Relaxed point defects in BiSbTe3 (P2/m)

Each is one defect in a periodic cell, named by the atoms that it adds and removes. Nearby atoms may have rearranged, and its site needn't be the most stable one. Unless it was free, the lattice is the bulk crystal's, which may come from another functional.

One interstitial Ni atom (Bi10NiSb10Te30, charge +4), loosely relaxed in HSE06:
51
Lattice="-7.5208 8.677 -0.001 5.0205 4.3385 10.4199 2.5003 8.677 -10.4188" pbc="T T T"
Sb 1.087 10.783 -8.556
Bi -2.523 13.143 -8.274
Te 0.041 8.708 -6.762
Te 0.107 12.98 -6.777
Te -3.842 15.251 -6.627
Te 3.61 10.839 -6.514
Te -1.174 6.526 -3.782
Te -5.083 12.992 -3.756
Te 2.461 8.708 -3.712
Te -1.181 10.838 -3.736
Te 2.428 13.056 -3.661
Te -1.198 15.185 -3.747
Te -1.248 19.513 -3.643
Sb 1.292 6.461 -2.163
Sb -6.277 10.738 -2.139
Sb 1.174 15.116 -2.102
Bi -2.382 8.673 -1.998
Sb 1.258 10.852 -2.005
Bi -2.511 12.972 -2.032
Bi -2.582 17.267 -1.966
Bi 4.972 13.104 -1.919
Te 0.049 8.664 -0.056
Te 0.032 13.033 -0.071
Te 0.009 0.06 0.003
Te -3.825 6.502 -0.013
Te 3.732 6.473 0.003
Te -3.735 10.841 -0.015
Te 3.764 10.86 0.009
Te 3.804 15.235 0.03
Te -0.014 4.445 0.053
Te -0.052 17.271 0.13
Sb -1.11 10.797 1.726
Sb -1.137 6.295 1.899
Bi 2.56 8.675 2.022
Sb 6.253 10.939 2.015
Bi 2.44 13.014 2.048
Sb -1.156 15.419 1.959
Bi 2.573 4.278 2.087
Bi -5.038 8.767 2.075
Te 1.204 6.473 3.687
Te 5.127 8.752 3.68
Te -2.376 9.008 3.736
Te 1.18 10.825 3.661
Te 1.182 15.212 3.744
Te -2.446 12.553 3.77
Ni -3.965 10.74 4.34
Te 3.813 6.504 6.68
Te -0.069 8.719 6.705
Te -0.065 12.976 6.704
Sb -1.121 10.835 8.328
Bi 2.543 8.723 8.369

One interstitial Ni atom (Bi10NiSb10Te30, charge +3, atomic moments summing to 1 μB), relaxed in HSE06:
51
Lattice="-7.5208 8.677 -0.001 5.0205 4.3385 10.4199 2.5003 8.677 -10.4188" pbc="T T T"
Sb 1.08 10.78 -8.583
Bi -2.518 13.11 -8.296
Te 0.037 8.689 -6.765
Te 0.111 12.972 -6.8
Te 3.661 10.83 -6.647
Te -3.841 15.226 -6.646
Te -1.177 6.527 -3.768
Te -1.213 15.175 -3.759
Te 2.424 8.685 -3.692
Te -1.179 10.842 -3.742
Te -5.103 12.995 -3.716
Te 2.399 13.046 -3.674
Te -1.191 19.528 -3.51
Sb 1.261 6.482 -2.092
Sb -6.26 10.738 -2.105
Sb 1.159 15.12 -2.073
Bi -2.395 8.688 -1.992
Sb 1.25 10.838 -1.988
Bi -2.505 12.962 -2.034
Bi -2.58 17.257 -1.969
Bi 4.969 13.104 -1.941
Te 0.005 0.023 -0.005
Te -0.008 4.368 0.04
Te -3.766 6.504 -0.005
Te 3.74 6.478 0.008
Te 0.019 8.679 -0.038
Te -3.753 10.832 -0.018
Te 3.758 10.856 0.002
Te 0.012 13.031 -0.05
Te 3.764 15.23 0.032
Te -0.032 17.322 0.079
Sb -1.125 6.295 1.828
Sb -1.221 10.822 1.916
Sb -1.139 15.411 1.89
Bi -5.016 8.682 2.021
Bi 2.527 8.687 2.029
Sb 6.256 10.93 2.008
Bi 2.431 13.012 2.04
Bi 2.572 4.338 2.059
Te 1.198 6.476 3.681
Te 5.131 8.734 3.65
Te -2.408 8.797 3.699
Te 1.171 10.832 3.71
Te -2.409 12.863 3.725
Te 1.186 15.22 3.727
Ni -3.841 10.821 4.4
Te 3.822 6.511 6.672
Te -0.069 8.711 6.706
Te -0.068 12.992 6.695
Bi 2.545 8.694 8.352
Sb -1.08 10.85 8.378

One interstitial Ni atom (Bi10NiSb10Te30, charge +2, atomic moments summing to 1.8 μB), relaxed in HSE06:
51
Lattice="-7.5208 8.677 -0.001 5.0205 4.3385 10.4199 2.5003 8.677 -10.4188" pbc="T T T"
Sb 1.257 10.772 -8.442
Bi -2.453 13.045 -8.371
Te 0.072 8.671 -6.769
Te 0.144 12.94 -6.782
Te 3.761 10.737 -6.677
Te -3.757 15.296 -6.701
Ni -2.476 17.327 -5.218
Te -1.261 15.289 -3.753
Te -1.163 6.502 -3.739
Te 2.559 8.674 -3.68
Te -1.173 10.866 -3.714
Te -5.135 12.981 -3.675
Te -1.251 19.41 -3.738
Te 2.369 13.092 -3.645
Bi -2.571 13.002 -2.056
Bi 4.96 12.987 -2.053
Sb 1.262 6.451 -1.986
Bi -2.453 8.66 -2.045
Sb -6.288 10.779 -2.038
Sb 1.221 10.9 -1.983
Sb 1.266 15.263 -1.989
Bi -2.506 17.349 -1.831
Te -3.774 6.487 -0.08
Te -3.728 10.898 -0.054
Te 0.005 4.399 0.011
Te 3.734 6.457 0.037
Te -0.001 8.676 -0.009
Te -0.006 12.948 -0.009
Te 7.476 12.991 -0.046
Te 3.757 15.182 -0.01
Te 0.054 17.38 0.034
Te 3.782 10.872 0.069
Bi -5.006 8.676 1.818
Bi 2.569 4.341 2.047
Sb -1.226 6.444 1.972
Bi 2.446 8.689 2.03
Sb -1.249 10.923 1.971
Sb 6.227 10.905 1.952
Sb -1.229 15.252 2.021
Bi 2.448 13.037 2.062
Te 5.103 8.684 3.639
Te 1.173 6.483 3.705
Te -2.564 8.677 3.666
Te 1.166 10.853 3.729
Te -2.374 13.056 3.664
Te 1.198 15.23 3.731
Te 3.827 6.465 6.678
Te -0.064 8.675 6.747
Te -0.082 13.012 6.763
Bi 2.583 8.658 8.349
Sb -1.211 10.781 8.445

One interstitial Ni atom (Bi10NiSb10Te30, charge +1, atomic moments summing to 1 μB), relaxed in HSE06:
51
Lattice="-7.5208 8.677 -0.001 5.0205 4.3385 10.4199 2.5003 8.677 -10.4188" pbc="T T T"
Sb 1.251 10.868 -8.425
Bi -2.516 13.081 -8.387
Te 0.097 8.663 -6.768
Te 3.651 10.887 -6.661
Te 0.07 12.924 -6.731
Te -3.921 15.146 -6.672
Te -1.2 6.436 -3.801
Te -1.193 10.851 -3.778
Te 2.403 8.669 -3.655
Te -5.095 12.932 -3.669
Te 2.407 13.038 -3.676
Te -1.231 15.162 -3.717
Bi -2.494 8.635 -2.173
Sb 1.251 15.213 -2.082
Sb 1.25 6.43 -2.026
Sb -6.317 10.813 -1.962
Sb 1.227 10.807 -2.019
Bi -2.517 12.949 -2.026
Bi 4.99 13.008 -2.003
Bi -2.506 17.321 -2.004
Te 0.025 4.271 -0.057
Te 0.051 8.593 -0.109
Te 3.73 6.483 -0.013
Te -3.691 6.613 0.039
Te -3.824 10.798 -0.038
Te 3.725 10.845 -0.018
Te 7.49 12.979 -0.028
Te 3.743 15.196 0.004
Te -0.022 17.332 0.031
Te -0.027 12.97 0.067
Ni -2.247 8.953 1.074
Bi 2.501 4.325 2.011
Bi 2.48 8.652 1.98
Sb 6.258 10.851 1.954
Bi 2.582 13.088 2.004
Sb -1.209 15.314 1.962
Sb -1.232 6.475 2.105
Bi -5.13 8.668 2.119
Sb -1.05 11.174 2.055
Te 5.086 8.673 3.634
Te 1.252 6.49 3.75
Te -2.506 8.497 3.69
Te 1.261 10.882 3.728
Te -2.411 13.048 3.68
Te 1.22 15.23 3.685
Te 3.793 6.502 6.707
Te -3.701 10.838 6.731
Te -0.134 12.953 6.723
Te -0.114 8.647 6.766
Bi 2.561 8.672 8.393
Sb -1.296 10.889 8.417

One interstitial Ni atom (Bi10NiSb10Te30), relaxed in HSE06:
51
Lattice="-7.5208 8.677 -0.001 5.0205 4.3385 10.4199 2.5003 8.677 -10.4188" pbc="T T T"
Sb 1.238 10.885 -8.41
Bi -2.54 13.062 -8.401
Te 0.085 8.68 -6.788
Te 3.654 10.901 -6.668
Te 0.027 12.985 -6.739
Te -3.874 15.166 -6.678
Te -1.182 6.46 -3.785
Te -1.19 10.862 -3.768
Te 2.41 8.691 -3.66
Te -5.104 12.98 -3.655
Te -1.218 15.166 -3.69
Te 2.394 13.052 -3.64
Bi -2.483 8.638 -2.136
Sb 1.225 6.443 -2.029
Sb -6.3 10.813 -1.968
Sb 1.224 10.858 -2.024
Bi -2.494 12.976 -2.022
Bi 5.008 13.01 -1.991
Sb 1.219 15.173 -1.956
Bi -2.52 17.333 -2.01
Te 0.01 8.657 -0.062
Te 0.028 4.311 -0.047
Te 3.739 6.488 -0.018
Te -3.757 6.582 -0.011
Te -3.728 10.749 0.009
Te 3.734 10.851 -0.012
Te 0.017 13.038 -0.045
Te 7.495 13.026 -0.003
Te 3.757 15.208 -0.011
Te -0.011 17.377 -0.011
Ni -2.301 8.582 1.119
Bi 2.514 4.348 2.041
Sb -1.182 6.466 1.991
Bi 2.51 8.69 2.023
Sb -1.2 10.861 2.014
Sb 6.276 10.865 1.958
Bi 2.488 13.034 2.015
Sb -1.248 15.204 1.954
Bi -5.09 8.698 2.074
Te 5.104 8.667 3.612
Te 1.281 6.513 3.749
Te -2.428 8.687 3.68
Te -2.423 13.039 3.652
Te 1.183 15.21 3.685
Te 1.264 10.843 3.75
Te 3.816 6.51 6.727
Te -3.715 10.845 6.712
Te -0.106 13.013 6.727
Te -0.08 8.713 6.773
Bi 2.53 8.672 8.396
Sb -1.279 10.851 8.391
